Relaxed structures from a DFT study of an adatom of Zr on free-standing monolayer 2H-MoS2

They can include metastable forms and reference structures, such as a clean host or a free molecule. Learned potentials proposed many of the starting structures, and made any amorphous part.

A slab (Mo36S72Zr, charge +1, net moment 3 μB), relaxed in HSE06:
109
Lattice="18.902 0 0 -9.451 16.3696 0 0 0 19" pbc="T T F"
S 0.001 1.818 7.146
S 3.154 1.82 7.135
S 6.305 1.822 7.131
S 9.454 1.821 7.137
S -1.578 4.54 7.141
S 1.576 4.548 7.133
S 11.025 4.547 7.141
S 14.174 4.544 7.142
S 4.73 4.55 7.133
S 7.878 4.55 7.138
S -3.154 7.273 7.135
S -0.001 7.274 7.132
S 3.153 7.277 7.136
S 6.306 7.28 7.149
S 12.598 7.274 7.142
S -4.732 10.004 7.139
S -1.576 10.003 7.131
S 1.579 10.005 7.139
S -6.298 12.732 7.144
S -3.149 12.732 7.131
S 0.002 12.733 7.134
S -7.871 15.464 7.144
S -4.723 15.464 7.134
S -1.571 15.463 7.131
S 1.58 15.463 7.146
S 12.602 1.816 7.15
S 15.746 1.812 7.158
S 9.447 7.279 7.152
S 4.731 10.006 7.159
S 7.874 10.004 7.173
S 11.018 10.002 7.158
S 3.154 12.735 7.156
S 6.301 12.732 7.2
S 9.451 12.728 7.184
S 4.723 15.461 7.17
S 7.871 15.458 7.187
Mo 0.027 0.01 8.703
Mo 3.16 0.005 8.691
Mo 6.305 0.003 8.679
Mo 9.449 0.002 8.686
Mo 12.594 0.003 8.709
Mo 15.729 0.007 8.723
Mo -1.575 2.727 8.697
Mo 1.581 2.734 8.686
Mo 4.731 2.731 8.68
Mo 7.877 2.729 8.683
Mo 11.024 2.73 8.691
Mo 14.173 2.734 8.698
Mo -3.152 5.456 8.687
Mo 0 5.456 8.682
Mo 3.151 5.456 8.681
Mo 6.302 5.455 8.688
Mo 9.451 5.454 8.692
Mo 12.601 5.456 8.69
Mo -4.726 8.183 8.686
Mo -1.577 8.184 8.68
Mo 1.573 8.182 8.683
Mo 4.721 8.178 8.695
Mo 7.875 8.179 8.712
Mo 11.03 8.178 8.699
Mo -6.3 10.913 8.696
Mo -3.15 10.913 8.681
Mo -0.003 10.912 8.682
Mo 3.145 10.91 8.701
Mo 6.293 10.894 8.733
Mo 9.449 10.892 8.724
Mo -4.717 13.644 8.684
Mo -1.575 13.643 8.679
Mo 1.566 13.642 8.692
Mo 4.702 13.647 8.727
Mo 7.875 13.635 8.718
Mo -7.852 13.659 8.701
S 0.015 1.838 10.242
S 3.161 1.828 10.233
S 6.303 1.82 10.229
S 9.446 1.82 10.235
S 12.592 1.83 10.247
S 4.725 4.545 10.231
S 7.875 4.542 10.236
S 11.025 4.547 10.239
S -1.573 4.553 10.236
S 1.578 4.553 10.231
S 14.176 4.556 10.241
S -3.148 7.276 10.232
S -0.003 7.275 10.229
S 3.141 7.267 10.234
S 6.293 7.261 10.246
S 9.457 7.262 10.249
S 12.609 7.27 10.241
S -4.718 10.002 10.235
S -1.577 10.002 10.228
S 1.562 9.997 10.236
S -6.274 12.735 10.241
S -3.143 12.731 10.229
S -0.011 12.729 10.232
S -7.851 15.473 10.25
S -4.711 15.464 10.232
S -1.577 15.461 10.229
S 1.558 15.461 10.243
S 15.743 1.841 10.253
S 4.699 9.976 10.257
S 7.875 9.983 10.273
S 11.044 9.985 10.253
S 3.113 12.725 10.255
S 9.498 12.728 10.269
S 4.704 15.47 10.27
S 7.893 15.492 10.266
S 6.174 12.663 10.384
Zr 7.861 13.619 11.869

A slab (Mo36S72Zr, charge +1, net moment 1 μB), relaxed in HSE06:
109
Lattice="18.902 0 0 -9.451 16.3696 0 0 0 19" pbc="T T F"
S 0.003 1.819 7.15
S 3.155 1.82 7.142
S 6.305 1.822 7.136
S 9.454 1.821 7.142
S -1.577 4.541 7.145
S 1.577 4.547 7.138
S 4.73 4.55 7.139
S 11.025 4.547 7.145
S 14.174 4.545 7.145
S 7.878 4.55 7.142
S -3.153 7.273 7.139
S 0 7.274 7.137
S 3.153 7.276 7.141
S 12.599 7.273 7.145
S -4.731 10.004 7.144
S -1.576 10.003 7.136
S 1.58 10.006 7.144
S -6.297 12.734 7.149
S -3.149 12.733 7.137
S 0.002 12.733 7.14
S -4.722 15.464 7.141
S -1.571 15.463 7.137
S 12.601 1.815 7.155
S 15.745 1.815 7.161
S 6.306 7.28 7.154
S 9.447 7.279 7.156
S 4.731 10.007 7.165
S 7.874 10.004 7.179
S 11.021 9.999 7.161
S 3.154 12.735 7.163
S 6.295 12.73 7.198
S 9.462 12.724 7.178
S -7.869 15.464 7.151
S 1.58 15.463 7.152
S 4.723 15.46 7.176
S 7.872 15.466 7.182
Mo 0.027 0.011 8.707
Mo 3.161 0.006 8.697
Mo 6.305 0.003 8.686
Mo 9.449 0.002 8.691
Mo 12.593 0.003 8.714
Mo 15.727 0.013 8.727
Mo -1.574 2.728 8.701
Mo 1.581 2.734 8.692
Mo 4.731 2.731 8.686
Mo 7.877 2.729 8.688
Mo 11.023 2.73 8.695
Mo 14.173 2.735 8.703
Mo -3.151 5.457 8.691
Mo 0.001 5.456 8.687
Mo 3.151 5.456 8.687
Mo 6.302 5.455 8.693
Mo 9.451 5.454 8.696
Mo 12.601 5.456 8.694
Mo -4.725 8.183 8.69
Mo -1.576 8.184 8.684
Mo 1.573 8.183 8.688
Mo 4.721 8.177 8.7
Mo 7.874 8.179 8.716
Mo 11.031 8.178 8.703
Mo -6.299 10.913 8.701
Mo -3.149 10.913 8.686
Mo -0.003 10.912 8.687
Mo 3.144 10.91 8.708
Mo 6.292 10.894 8.741
Mo 9.454 10.889 8.728
Mo -4.716 13.644 8.691
Mo -1.575 13.643 8.685
Mo 1.566 13.642 8.698
Mo 4.701 13.646 8.738
Mo 7.879 13.633 8.693
Mo -7.85 13.657 8.707
S 0.014 1.837 10.248
S 3.162 1.829 10.239
S 6.304 1.821 10.235
S 9.446 1.82 10.24
S 4.725 4.546 10.236
S 7.875 4.543 10.241
S 11.025 4.547 10.243
S -1.573 4.554 10.24
S 1.578 4.553 10.236
S 14.176 4.557 10.245
S -3.148 7.276 10.236
S -0.003 7.275 10.234
S 3.141 7.267 10.239
S 12.61 7.269 10.245
S -4.717 10.002 10.239
S -1.577 10.001 10.233
S 1.562 9.996 10.242
S -6.274 12.734 10.247
S -3.143 12.731 10.235
S -0.012 12.728 10.238
S -4.71 15.464 10.238
S -1.577 15.461 10.235
S 1.557 15.461 10.249
S 12.592 1.831 10.251
S 15.743 1.845 10.257
S 6.293 7.261 10.251
S 9.457 7.262 10.252
S 4.699 9.974 10.263
S 7.879 9.983 10.276
S 11.047 9.982 10.257
S 3.11 12.725 10.262
S 9.493 12.723 10.267
S -7.851 15.474 10.254
S 4.705 15.474 10.274
S 7.887 15.486 10.258
S 6.161 12.656 10.397
Zr 7.836 13.607 11.864

A slab (Mo36S72Zr, net moment 4 μB), relaxed in HSE06:
109
Lattice="18.902 0 0 -9.451 16.3696 0 0 0 19" pbc="T T F"
S -0.003 1.813 7.173
S 3.148 1.814 7.166
S 6.3 1.818 7.158
S 9.451 1.818 7.159
S 12.6 1.817 7.169
S 15.749 1.813 7.175
S -1.576 4.541 7.163
S 1.574 4.545 7.159
S 4.725 4.546 7.157
S 7.875 4.547 7.158
S 11.025 4.546 7.159
S 14.177 4.546 7.159
S -3.149 7.274 7.156
S 0.001 7.275 7.156
S 3.15 7.276 7.159
S 6.302 7.278 7.166
S 9.449 7.276 7.165
S 12.604 7.272 7.158
S -4.725 10.004 7.161
S -1.573 10.003 7.157
S 1.58 10.007 7.164
S 4.728 10.008 7.174
S 7.876 10.003 7.181
S 11.029 9.998 7.171
S -6.294 12.732 7.17
S -3.147 12.731 7.158
S 0.001 12.731 7.16
S 3.154 12.736 7.176
S 6.307 12.741 7.224
S 9.465 12.724 7.201
S 7.871 15.446 7.224
S -7.876 15.46 7.181
S -4.728 15.46 7.165
S -1.575 15.46 7.16
S 1.576 15.461 7.169
S 4.716 15.465 7.186
Mo 0.017 0.015 8.74
Mo 3.155 0.001 8.722
Mo 6.302 0.001 8.708
Mo 9.447 0.001 8.71
Mo 12.59 0.006 8.727
Mo 15.718 0.011 8.735
Mo -1.576 2.73 8.722
Mo 1.577 2.733 8.713
Mo 4.727 2.729 8.707
Mo 7.875 2.728 8.705
Mo 11.022 2.73 8.709
Mo 14.173 2.736 8.714
Mo -3.15 5.458 8.707
Mo -0.001 5.458 8.706
Mo 3.149 5.456 8.705
Mo 6.3 5.454 8.707
Mo 9.45 5.453 8.707
Mo 12.603 5.456 8.706
Mo -4.722 8.182 8.706
Mo -1.574 8.184 8.704
Mo 1.573 8.184 8.706
Mo 4.721 8.179 8.713
Mo 7.876 8.178 8.722
Mo 11.034 8.175 8.712
Mo -6.294 10.909 8.716
Mo -3.147 10.911 8.706
Mo -0.001 10.912 8.707
Mo 3.148 10.912 8.722
Mo 6.295 10.89 8.741
Mo 9.456 10.884 8.731
Mo -4.714 13.639 8.712
Mo -1.574 13.64 8.707
Mo 1.566 13.639 8.715
Mo 7.901 13.621 8.737
Mo -7.848 13.652 8.73
Mo 4.7 13.665 8.736
S 0.01 1.844 10.274
S 3.156 1.827 10.26
S 6.302 1.82 10.254
S 9.447 1.821 10.256
S 12.593 1.832 10.264
S 15.74 1.841 10.271
S 4.724 4.547 10.253
S 7.874 4.544 10.254
S 11.026 4.548 10.255
S -1.575 4.556 10.258
S 1.576 4.554 10.255
S 14.176 4.555 10.258
S -3.147 7.276 10.254
S -0.001 7.276 10.253
S 3.144 7.27 10.255
S 6.296 7.265 10.26
S 9.457 7.264 10.26
S 12.61 7.268 10.257
S -4.716 9.998 10.257
S -1.574 10 10.254
S 1.568 9.999 10.259
S 4.708 9.98 10.274
S 7.878 9.985 10.28
S 11.044 9.979 10.266
S -6.272 12.728 10.266
S -3.141 12.728 10.257
S -0.007 12.728 10.258
S 3.125 12.731 10.271
S 9.509 12.699 10.302
S -7.861 15.467 10.281
S -4.714 15.46 10.261
S -1.577 15.459 10.255
S 1.559 15.46 10.264
S 4.702 15.474 10.29
S 6.206 12.666 10.407
S 7.884 15.575 10.41
Zr 7.885 13.635 11.844

A slab (Mo36S72Zr, net moment 2 μB), relaxed in HSE06:
109
Lattice="18.902 0 0 -9.451 16.3696 0 0 0 19" pbc="T T F"
S 3.143 1.809 7.343
S 6.301 1.808 7.299
S 9.461 1.808 7.304
S 1.563 4.548 7.34
S 4.723 4.544 7.288
S 7.882 4.541 7.278
S 11.041 4.54 7.301
S -3.143 7.255 7.34
S -0.009 7.257 7.333
S 3.141 7.28 7.293
S 6.301 7.277 7.274
S 9.461 7.275 7.279
S 12.616 7.273 7.305
S -4.724 10.007 7.317
S -1.578 9.999 7.321
S 1.57 10.008 7.309
S 4.719 10.012 7.294
S 7.879 10.01 7.292
S 11.036 10.011 7.303
S -3.161 12.738 7.323
S 0.003 12.737 7.321
S 6.299 12.747 7.348
S -6.32 12.752 7.339
S 3.164 12.75 7.336
S -4.753 15.466 7.336
S -1.577 15.457 7.315
S 1.597 15.464 7.34
S 12.624 1.808 7.359
S -1.574 4.485 7.431
S 14.198 4.533 7.358
S 9.455 12.745 7.35
S -7.95 15.499 7.437
S 4.781 15.49 7.436
S -0.011 1.821 7.463
S 15.788 1.793 7.503
S 7.87 15.477 7.478
Mo 7.879 2.728 8.837
Mo 6.307 5.459 8.823
Mo 9.451 5.457 8.829
Mo 4.727 8.185 8.83
Mo 7.878 8.179 8.825
Mo 11.029 8.183 8.839
Mo 3.159 0.014 8.912
Mo 6.3 -0.001 8.863
Mo 12.588 0.002 8.924
Mo 4.744 2.736 8.854
Mo 11.015 2.731 8.865
Mo 1.629 2.763 8.915
Mo 14.136 2.753 8.939
Mo -3.157 5.466 8.922
Mo 0.013 5.468 8.913
Mo 3.166 5.472 8.851
Mo 12.595 5.465 8.865
Mo -4.724 8.189 8.867
Mo -1.574 8.188 8.879
Mo 1.577 8.189 8.857
Mo -6.299 10.915 8.866
Mo -3.152 10.915 8.866
Mo -0.001 10.914 8.863
Mo 3.148 10.91 8.858
Mo 6.297 10.893 8.854
Mo 9.454 10.894 8.859
Mo -4.73 13.645 8.881
Mo -1.578 13.642 8.866
Mo 1.573 13.64 8.88
Mo 4.722 13.626 8.919
Mo 7.876 13.58 8.926
Mo 11.019 13.625 8.917
Mo -0.004 16.367 8.865
Mo 18.83 0.057 9.016
Mo -1.542 2.704 9.041
Mo 6.332 16.355 9.052
S 3.224 1.841 10.442
S 6.319 1.828 10.397
S 9.433 1.825 10.401
S 1.632 4.606 10.441
S 4.752 4.565 10.388
S 7.877 4.553 10.375
S 11.003 4.561 10.398
S -3.156 7.306 10.438
S 0.013 7.304 10.431
S 3.168 7.29 10.392
S 6.306 7.272 10.371
S 9.447 7.271 10.376
S 12.588 7.288 10.403
S -4.726 10.006 10.414
S -1.574 10.013 10.416
S 1.576 10.003 10.406
S 4.722 9.981 10.394
S 7.874 9.971 10.392
S 11.029 9.982 10.4
S -6.288 12.717 10.438
S -3.148 12.731 10.417
S -0.008 12.727 10.416
S 3.13 12.706 10.434
S 6.279 12.652 10.446
S 9.471 12.656 10.449
S -4.707 15.46 10.434
S -1.579 15.461 10.412
S 1.543 15.451 10.438
S 12.533 1.832 10.456
S -1.567 4.602 10.491
S 14.133 4.6 10.456
S 4.675 15.426 10.498
S -7.868 15.459 10.471
S 15.554 1.932 10.708
S 0.224 1.989 10.701
S 7.826 15.165 10.734
Zr 17.365 0.882 11.726

A slab (Mo36S72Zr, net moment 2 μB), relaxed in HSE06:
109
Lattice="18.902 0 0 -9.451 16.3696 0 0 0 19" pbc="T T F"
S -0.001 1.815 7.174
S 3.149 1.814 7.167
S 6.3 1.818 7.157
S 9.452 1.818 7.158
S 12.602 1.816 7.166
S 15.75 1.824 7.167
S -1.574 4.545 7.161
S 1.576 4.546 7.159
S 4.726 4.546 7.158
S 7.875 4.547 7.158
S 11.026 4.546 7.157
S 14.177 4.548 7.157
S -3.149 7.275 7.154
S 0.002 7.276 7.156
S 3.152 7.277 7.16
S 6.303 7.279 7.167
S 9.449 7.277 7.165
S 12.604 7.273 7.156
S -4.725 10.004 7.159
S -1.573 10.003 7.155
S 1.581 10.006 7.163
S 4.733 10.011 7.179
S 7.873 10.003 7.182
S 11.03 9.997 7.169
S -6.297 12.732 7.17
S -3.148 12.731 7.157
S 0 12.731 7.158
S 3.15 12.731 7.17
S 6.311 12.744 7.227
S 9.46 12.725 7.2
S -7.878 15.46 7.181
S -4.728 15.461 7.164
S -1.575 15.46 7.158
S 1.577 15.459 7.166
S 4.719 15.464 7.183
S 7.87 15.454 7.22
Mo 0.014 0.017 8.742
Mo 3.156 0 8.722
Mo 6.302 0 8.707
Mo 9.448 0 8.707
Mo 12.591 0.004 8.723
Mo 15.725 0.03 8.729
Mo -1.576 2.735 8.72
Mo 1.578 2.734 8.714
Mo 4.727 2.729 8.707
Mo 7.876 2.728 8.704
Mo 11.024 2.73 8.707
Mo 14.176 2.739 8.712
Mo -3.15 5.46 8.705
Mo 0.001 5.46 8.705
Mo 3.151 5.456 8.705
Mo 6.301 5.453 8.707
Mo 9.451 5.453 8.707
Mo 12.603 5.457 8.705
Mo -4.722 8.183 8.704
Mo -1.574 8.185 8.703
Mo 1.574 8.184 8.706
Mo 4.722 8.18 8.715
Mo 7.877 8.179 8.724
Mo 11.035 8.175 8.711
Mo -6.294 10.909 8.715
Mo -3.147 10.912 8.704
Mo -0.002 10.911 8.706
Mo 3.147 10.912 8.723
Mo 9.457 10.88 8.729
Mo -7.853 13.648 8.731
Mo -4.715 13.639 8.711
Mo -1.575 13.64 8.705
Mo 1.566 13.638 8.713
Mo 7.906 13.634 8.737
Mo 4.689 13.653 8.735
Mo 6.302 10.89 8.75
S 0.008 1.848 10.273
S 3.157 1.826 10.26
S 6.303 1.82 10.253
S 9.449 1.82 10.253
S 12.595 1.83 10.26
S 15.742 1.85 10.273
S 4.725 4.547 10.254
S 7.876 4.544 10.253
S 11.027 4.547 10.253
S -1.575 4.559 10.257
S 1.576 4.555 10.255
S 14.176 4.557 10.256
S -3.147 7.277 10.252
S -0.002 7.277 10.253
S 3.144 7.27 10.256
S 6.297 7.264 10.262
S 9.459 7.263 10.26
S 12.61 7.268 10.255
S -4.716 9.998 10.255
S -1.575 10.001 10.253
S 1.566 9.998 10.259
S 4.707 9.981 10.276
S 7.885 9.984 10.284
S 11.047 9.978 10.265
S -6.272 12.727 10.265
S -3.141 12.728 10.255
S -0.009 12.728 10.257
S 3.12 12.727 10.277
S 9.506 12.693 10.297
S -7.861 15.467 10.28
S -4.713 15.459 10.26
S -1.576 15.459 10.253
S 1.561 15.46 10.262
S 4.705 15.478 10.281
S 6.201 12.669 10.404
S 7.882 15.562 10.389
Zr 7.89 13.622 11.846

A slab (Mo36S72Zr, charge -1, net moment 1 μB), relaxed in r2SCAN+rVV10:
109
Lattice="19.0338 0 0 -9.5169 16.4837 0 0 0 19" pbc="T T F"
S 3.157 1.823 7.347
S 6.339 1.819 7.299
S 9.52 1.819 7.297
S 12.7 1.822 7.34
S 1.571 4.568 7.348
S 4.749 4.573 7.292
S 7.93 4.572 7.277
S 11.11 4.574 7.289
S 14.291 4.571 7.342
S -3.162 7.305 7.329
S -0.008 7.303 7.331
S 3.159 7.327 7.299
S 6.339 7.328 7.277
S 9.522 7.328 7.276
S 12.702 7.327 7.297
S -4.753 10.075 7.309
S -1.586 10.066 7.317
S 1.581 10.075 7.31
S 4.75 10.082 7.297
S 7.93 10.082 7.289
S 11.111 10.082 7.296
S -6.357 12.839 7.328
S -3.178 12.823 7.317
S 0.005 12.823 7.317
S 3.185 12.837 7.327
S 6.342 12.835 7.34
S 9.519 12.836 7.341
S -4.781 15.572 7.33
S -1.587 15.562 7.31
S 1.607 15.57 7.327
S 15.867 1.832 7.443
S -1.582 4.505 7.42
S -7.992 15.608 7.418
S 4.822 15.605 7.414
S 7.934 15.57 7.441
S -0.009 1.826 7.456
Mo 7.931 2.745 8.841
Mo 6.347 5.495 8.833
Mo 9.514 5.495 8.832
Mo 4.757 8.242 8.842
Mo 7.931 8.238 8.832
Mo 11.105 8.242 8.84
Mo 3.186 0.008 8.916
Mo 12.676 0.008 8.91
Mo 1.636 2.775 8.937
Mo 4.773 2.751 8.864
Mo 11.088 2.751 8.861
Mo 14.222 2.773 8.926
Mo 0.014 5.501 8.917
Mo 3.184 5.504 8.864
Mo 12.678 5.504 8.86
Mo 15.85 5.5 8.912
Mo -4.755 8.244 8.866
Mo -1.586 8.241 8.882
Mo 1.583 8.245 8.868
Mo -6.34 10.99 8.865
Mo -3.171 10.989 8.869
Mo -0.001 10.989 8.869
Mo 3.168 10.99 8.866
Mo 6.341 10.974 8.861
Mo 9.52 10.974 8.861
Mo -4.759 13.736 8.881
Mo -1.586 13.735 8.869
Mo 1.587 13.736 8.88
Mo 4.758 13.721 8.909
Mo 7.928 13.677 8.926
Mo 11.103 13.723 8.91
Mo -3.171 16.478 8.868
Mo -0.001 16.478 8.866
Mo 15.936 0.041 8.991
Mo 18.96 0.032 9
Mo 17.441 2.666 9.003
S 6.363 1.836 10.411
S 9.5 1.835 10.409
S 4.783 4.592 10.409
S 7.931 4.583 10.387
S 11.08 4.591 10.406
S -3.178 7.346 10.445
S 0.005 7.348 10.448
S 3.186 7.339 10.411
S 6.349 7.323 10.388
S 9.513 7.323 10.387
S 12.676 7.337 10.409
S 7.93 10.047 10.406
S -4.758 10.073 10.422
S -1.586 10.079 10.428
S 1.586 10.074 10.424
S 4.754 10.056 10.41
S 11.107 10.056 10.408
S -6.33 12.806 10.444
S -3.168 12.817 10.427
S -0.004 12.818 10.427
S 3.157 12.807 10.444
S -4.737 15.56 10.447
S -1.585 15.566 10.424
S 1.567 15.561 10.444
S 3.244 1.843 10.461
S 12.619 1.842 10.456
S -1.587 4.586 10.474
S 1.634 4.633 10.462
S 14.23 4.63 10.454
S 6.319 12.755 10.455
S 9.541 12.755 10.454
S -7.925 15.563 10.472
S 4.757 15.566 10.465
S 15.631 1.97 10.744
S 7.936 15.301 10.74
S 0.252 1.976 10.78
Zr 17.455 0.921 11.724

A slab (Mo36S72Zr, charge -1, net moment 1 μB), relaxed in r2SCAN+rVV10:
109
Lattice="19.0338 0 0 -9.5169 16.4837 0 0 0 19" pbc="T T F"
S 12.697 1.827 7.342
S 11.096 4.581 7.349
S 14.282 4.573 7.34
S -3.173 7.349 7.334
S -1.59 10.085 7.345
S -0.011 12.819 7.346
S 1.566 15.557 7.337
S 6.32 1.837 7.418
S 9.504 1.834 7.355
S 15.889 1.814 7.384
S 0.056 1.913 7.439
S -1.572 4.618 7.351
S 1.614 4.573 7.427
S 4.756 4.556 7.429
S 7.92 4.579 7.382
S 0.015 7.333 7.36
S 3.185 7.319 7.391
S 6.349 7.323 7.397
S 9.51 7.333 7.382
S 12.68 7.335 7.353
S -4.772 10.094 7.364
S 1.592 10.071 7.357
S 4.772 10.067 7.391
S 7.948 10.086 7.428
S 11.086 10.09 7.415
S -3.201 12.838 7.387
S 3.175 12.805 7.362
S 6.364 12.8 7.428
S 4.733 15.536 7.354
S 7.89 15.48 7.442
S -1.612 15.569 7.367
S 3.165 1.785 7.534
S 9.553 12.848 7.532
S -6.391 12.863 7.491
S -4.821 15.587 7.494
S -8.053 15.638 7.774
Mo 7.94 2.749 8.938
Mo 11.108 2.743 8.897
Mo 14.279 2.745 8.902
Mo -1.566 2.833 8.936
Mo -3.178 5.527 8.892
Mo -0.001 5.528 8.938
Mo 9.52 5.492 8.923
Mo 12.694 5.492 8.896
Mo -4.755 8.247 8.901
Mo 4.76 8.241 8.948
Mo 11.106 8.232 8.936
Mo -1.585 8.256 8.899
Mo 1.588 8.254 8.925
Mo -3.166 10.988 8.918
Mo -0.002 10.99 8.904
Mo 3.163 10.982 8.925
Mo -1.582 13.731 8.919
Mo 1.575 13.729 8.901
Mo 4.731 13.721 8.94
Mo 6.283 16.423 8.939
Mo -0.003 16.478 8.904
Mo 3.142 16.472 8.895
Mo 6.369 0 8.968
Mo 18.704 0.194 9.015
Mo 1.624 2.806 9.044
Mo 4.775 2.751 9.02
Mo 3.181 5.515 8.974
Mo 6.352 5.496 8.957
Mo 7.933 8.234 8.956
Mo -6.332 10.966 8.965
Mo 6.332 10.971 8.974
Mo 9.522 10.971 9.018
Mo -4.735 13.722 9.01
Mo 7.902 13.673 9.044
Mo 11.128 13.689 9.149
Mo 3.222 0 9.152
S 12.691 1.827 10.447
S 14.28 4.58 10.446
S 6.396 1.833 10.531
S 9.541 1.824 10.465
S 15.851 1.838 10.465
S 4.778 4.609 10.538
S 7.953 4.578 10.494
S 11.12 4.569 10.457
S -1.618 4.655 10.481
S 1.586 4.671 10.545
S -3.173 7.343 10.454
S 6.346 7.325 10.509
S 9.529 7.307 10.493
S 12.708 7.308 10.463
S -0.011 7.36 10.476
S 3.166 7.357 10.506
S -4.727 10.042 10.483
S 7.915 10.04 10.537
S 11.127 10.026 10.528
S -1.578 10.072 10.462
S 1.571 10.082 10.476
S 4.73 10.063 10.506
S -3.123 12.791 10.506
S 0.005 12.814 10.464
S 3.138 12.812 10.478
S 6.267 12.774 10.546
S -1.544 15.555 10.485
S 1.571 15.56 10.456
S 4.678 15.558 10.484
S 3.21 1.877 10.628
S -6.255 12.705 10.583
S 9.498 12.761 10.626
S -4.616 15.546 10.584
S -0.024 2.075 10.673
S 7.717 15.468 10.677
S -7.383 15.245 11.091
Zr -9.324 16.381 11.666

A slab (Mo36S72Zr, charge -1, net moment 5 μB), relaxed in r2SCAN+rVV10:
109
Lattice="19.0338 0 0 -9.5169 16.4837 0 0 0 19" pbc="T T F"
S -0.002 1.827 7.149
S 3.17 1.828 7.14
S 6.344 1.831 7.132
S 9.519 1.83 7.133
S 12.692 1.828 7.141
S 15.863 1.827 7.149
S -1.586 4.575 7.14
S 1.584 4.58 7.135
S 4.758 4.58 7.133
S 7.931 4.58 7.133
S 11.105 4.579 7.133
S 14.278 4.58 7.136
S -3.171 7.326 7.135
S 0 7.327 7.135
S 3.171 7.327 7.136
S 6.347 7.33 7.141
S 9.516 7.33 7.141
S 12.692 7.327 7.136
S -4.761 10.075 7.14
S -1.586 10.072 7.135
S 1.59 10.075 7.14
S 4.761 10.077 7.149
S 11.1 10.077 7.149
S -6.349 12.821 7.149
S -3.172 12.818 7.135
S 0.001 12.818 7.136
S 3.177 12.821 7.15
S -4.762 15.567 7.14
S -1.585 15.566 7.133
S 1.591 15.567 7.141
S 7.931 10.072 7.152
S 6.356 12.827 7.201
S 9.505 12.828 7.201
S -7.929 15.568 7.152
S 4.758 15.568 7.153
S 7.931 15.555 7.201
Mo 0.026 0.009 8.715
Mo 3.176 0.001 8.703
Mo 6.348 0 8.689
Mo 9.515 0 8.69
Mo 12.687 0.001 8.704
Mo 15.837 0.009 8.716
Mo 4.76 2.749 8.689
Mo 7.931 2.747 8.686
Mo 11.102 2.749 8.69
Mo -1.586 2.752 8.706
Mo 1.587 2.755 8.695
Mo 14.275 2.755 8.696
Mo -3.171 5.498 8.692
Mo -0.001 5.498 8.692
Mo 3.172 5.495 8.689
Mo 6.344 5.492 8.689
Mo 9.519 5.492 8.689
Mo 12.691 5.495 8.69
Mo -4.755 8.241 8.692
Mo -1.586 8.242 8.691
Mo 1.583 8.241 8.692
Mo 4.752 8.237 8.696
Mo 7.931 8.239 8.703
Mo 11.11 8.237 8.695
Mo -6.34 10.987 8.706
Mo -3.17 10.986 8.692
Mo -0.002 10.986 8.692
Mo 3.168 10.987 8.706
Mo 6.35 10.962 8.716
Mo 9.512 10.962 8.715
Mo -4.751 13.733 8.695
Mo -1.586 13.735 8.69
Mo 1.579 13.733 8.696
Mo 7.93 13.737 8.745
Mo -7.91 13.754 8.715
Mo 4.738 13.753 8.716
S 6.347 1.832 10.243
S 9.515 1.833 10.243
S 1.587 4.586 10.249
S 4.758 4.579 10.245
S 7.931 4.577 10.243
S 11.104 4.579 10.245
S 14.276 4.586 10.249
S -3.17 7.327 10.248
S -0.002 7.327 10.248
S 3.167 7.322 10.249
S 12.695 7.322 10.249
S -1.586 10.071 10.248
S -3.166 12.817 10.249
S -0.006 12.817 10.249
S -1.586 15.567 10.245
S 3.178 1.839 10.25
S 12.684 1.839 10.251
S 0.01 1.852 10.262
S 15.852 1.852 10.263
S -1.586 4.587 10.252
S 6.341 7.317 10.251
S 9.521 7.317 10.251
S -4.751 10.069 10.251
S 1.579 10.069 10.252
S 4.746 10.054 10.263
S 7.931 10.053 10.281
S 11.117 10.055 10.262
S -6.322 12.818 10.262
S 3.15 12.818 10.263
S -7.913 15.578 10.28
S -4.749 15.568 10.25
S 1.577 15.569 10.251
S 4.742 15.578 10.281
S 6.264 12.773 10.395
S 9.599 12.774 10.395
S 7.932 15.662 10.395
Zr 7.932 13.737 11.868
